Relaxed structures: Ni(001) on Y2SiO5(001) (X2 oxyorthosilicate structure)

The metal film is strained to fit the substrate, and the learned potential PET-MAD placed it. DFT then relaxed the substrate's upper half and the film's two nearest planes, with the rest of the film rigid.

The substrate's slab alone (20 O, 4 Si and 8 Y atoms), relaxed in r2SCAN+rVV10:
32
Lattice="-2.8204 6.0694 0 -7.9408 0 0 0 0 25.6817" pbc="T T F"
O -3.826 5.822 5.5
Y -9.522 5.011 5.669
O -8.597 3.099 5.752
O -5.97 0.931 6.25
Y -2.025 1.644 6.514
O -5.805 4.149 6.462
Si -4.363 4.751 6.63
O -3.113 3.674 6.711
Si -5.326 0.547 7.696
Y -7.203 3.061 7.683
O -3.75 0.838 7.825
O -8.538 4.999 7.769
O -4.141 5.596 8.027
O -1.315 2.332 8.432
O -6.22 1.272 8.832
Y -2.437 4.365 9.018
Y -2.341 0.82 9.632
O -6.615 3.752 9.757
O -3.503 2.805 10.244
O -3.487 5.618 10.629
O -4.192 0.084 10.855
O -9.008 4.284 10.864
Si -7.418 4.538 10.92
Y -5.558 2.046 10.982
Si -0.435 0.364 12.038
O -1.68 1.449 11.966
O -6.929 0.946 12.223
Y -2.791 3.458 12.167
O -6.699 4.119 12.324
O -4.146 1.977 12.905
Y -3.216 0.069 12.951
O -3.802 5.353 13.156

The strained film alone (32 Ni atoms), relaxed in r2SCAN+rVV10:
32
Lattice="-2.8204 6.0694 0 -7.9408 0 0 0 0 25.6817" pbc="T T F"
Ni -4.216 0.25 15.314
Ni -6.554 1.009 15.314
Ni -0.951 1.767 15.314
Ni -3.288 2.526 15.314
Ni -5.626 3.285 15.314
Ni -7.964 4.043 15.314
Ni -2.361 4.802 15.314
Ni -4.699 5.561 15.314
Ni -0.246 0.25 16.991
Ni -2.583 1.008 16.991
Ni -4.921 1.767 16.991
Ni -7.259 2.526 16.991
Ni -1.656 3.284 16.991
Ni -3.994 4.043 16.991
Ni -6.332 4.802 16.991
Ni -8.669 5.56 16.991
Ni -4.217 0.249 18.76
Ni -6.555 1.007 18.76
Ni -0.952 1.766 18.76
Ni -3.29 2.525 18.76
Ni -5.628 3.283 18.76
Ni -7.965 4.042 18.76
Ni -2.362 4.801 18.76
Ni -4.7 5.559 18.76
Ni -0.247 0.249 20.493
Ni -2.585 1.007 20.493
Ni -4.922 1.766 20.493
Ni -7.26 2.525 20.493
Ni -1.657 3.283 20.493
Ni -3.995 4.042 20.493
Ni -6.332 4.801 20.493
Ni -8.67 5.559 20.493
